Relaxed crystal structures

UCu2As2 (P-3m1), relaxed in r2SCAN:
{"group": "P-3m1", "cell": {"a": 4.043, "c": 6.626}, "sites": [["U", "1a", 0, 0, 0], ["Cu", "2d", "1/3", "2/3", 0.3677], ["As", "2d", "1/3", "2/3", 0.7406]]}

Li2CeAs2 (P-3m1), relaxed in r2SCAN:
{"group": "P-3m1", "cell": {"a": 4.263, "c": 6.847}, "sites": [["Ce", "1a", 0, 0, 0], ["Li", "2d", "1/3", "2/3", 0.3774], ["As", "2d", "1/3", "2/3", 0.768]]}

BaMg2As2 (P-3m1), relaxed in PBE:
{"group": "P-3m1", "cell": {"a": 4.515, "c": 7.757}, "sites": [["Ba", "1a", 0, 0, 0], ["Mg", "2d", "1/3", "2/3", 0.3767], ["As", "2d", "1/3", "2/3", 0.7278]]}

Ba2ZnAs2 (Ibam), relaxed in r2SCAN:
{"group": "Ibam", "cell": {"a": 13.509, "b": 6.912, "c": 6.584}, "sites": [["Ba", "8j", 0.3613, 0.1974, 0], ["Zn", "4a", 0, 0, 0.25], ["As", "8j", 0.1071, 0.2005, 0]]}

Ce2NiAs2 (P63/mmc), relaxed in r2SCAN:
{"group": "P6_3/mmc", "cell": {"a": 4.189, "c": 15.047}, "sites": [["Ce", "4f", "1/3", "2/3", 0.119], ["Ni", "2b", 0, 0, 0.25], ["As", "2a", 0, 0, 0], ["As", "2d", "1/3", "2/3", 0.75]]}

Y2NiAs2 (P63/mmc), relaxed in r2SCAN:
{"group": "P6_3/mmc", "cell": {"a": 4.079, "c": 14.318}, "sites": [["Y", "4f", "1/3", "2/3", 0.1173], ["Ni", "2b", 0, 0, 0.25], ["As", "2a", 0, 0, 0], ["As", "2d", "1/3", "2/3", 0.75]]}

Y2NiAs2 (P63/mmc), relaxed in PBE:
{"group": "P6_3/mmc", "cell": {"a": 4.099, "c": 14.319}, "sites": [["Y", "4f", "1/3", "2/3", 0.1168], ["Ni", "2b", 0, 0, 0.25], ["As", "2a", 0, 0, 0], ["As", "2d", "1/3", "2/3", 0.75]]}

Ca2YAs2 (P-3m1), relaxed in r2SCAN:
{"group": "P-3m1", "cell": {"a": 4.223, "c": 10.269}, "sites": [["Y", "1a", 0, 0, 0], ["As", "2d", "1/3", "2/3", 0.1619], ["Ca", "2d", "1/3", "2/3", 0.6923]]}

La2NiAs2 (P63/mmc), relaxed in r2SCAN:
{"group": "P6_3/mmc", "cell": {"a": 4.251, "c": 15.377}, "sites": [["La", "4f", "1/3", "2/3", 0.1191], ["Ni", "2b", 0, 0, 0.25], ["As", "2a", 0, 0, 0], ["As", "2d", "1/3", "2/3", 0.75]]}

La2SbAs2 (P4/nmm), relaxed in r2SCAN:
{"group": "P4/nmm", "origin": 2, "cell": {"a": 4.383, "c": 14.796}, "sites": [["Sb", "2a", 0.75, 0.25, 0], ["La", "2c", 0.25, 0.25, 0.1833], ["As", "2c", 0.25, 0.25, 0.3955], ["La", "2c", 0.25, 0.25, 0.6029], ["As", "2c", 0.25, 0.25, 0.8045]]}

BaCa2As2 (P-3m1), relaxed in r2SCAN:
{"group": "P-3m1", "cell": {"a": 4.876, "c": 7.999}, "sites": [["Ba", "1a", 0, 0, 0], ["Ca", "2d", "1/3", "2/3", 0.3625], ["As", "2d", "1/3", "2/3", 0.7432]]}

Ca3As2 (P-3m1), relaxed in r2SCAN:
{"group": "P-3m1", "cell": {"a": 4.786, "c": 7.155}, "sites": [["Ca", "1a", 0, 0, 0], ["Ca", "2d", "1/3", "2/3", 0.3401], ["As", "2d", "1/3", "2/3", 0.7715]]}

BaYb2As2 (P-3m1), relaxed in r2SCAN:
{"group": "P-3m1", "cell": {"a": 4.803, "c": 8.068}, "sites": [["Ba", "1a", 0, 0, 0], ["Yb", "2d", "1/3", "2/3", 0.3671], ["As", "2d", "1/3", "2/3", 0.7391]]}

EuMg2As2 (P-3m1), relaxed in r2SCAN:
{"group": "P-3m1", "cell": {"a": 4.389, "c": 7.261}, "sites": [["Eu", "1a", 0, 0, 0], ["Mg", "2d", "1/3", "2/3", 0.3689], ["As", "2d", "1/3", "2/3", 0.7431]]}

BaSr2As2 (P-3m1), relaxed in r2SCAN:
{"group": "P-3m1", "cell": {"a": 5.122, "c": 8.035}, "sites": [["Ba", "1a", 0, 0, 0], ["Sr", "2d", "1/3", "2/3", 0.3512], ["As", "2d", "1/3", "2/3", 0.7571]]}

Y2CuAs2 (P63/mmc), relaxed in r2SCAN:
{"group": "P6_3/mmc", "cell": {"a": 4.099, "c": 14.43}, "sites": [["Y", "4f", "1/3", "2/3", 0.1107], ["Cu", "2b", 0, 0, 0.25], ["As", "2a", 0, 0, 0], ["As", "2d", "1/3", "2/3", 0.75]]}

SrCa2As2 (P-3m1), relaxed in r2SCAN:
{"group": "P-3m1", "cell": {"a": 4.812, "c": 7.629}, "sites": [["Sr", "1a", 0, 0, 0], ["Ca", "2d", "1/3", "2/3", 0.3537], ["As", "2d", "1/3", "2/3", 0.7564]]}
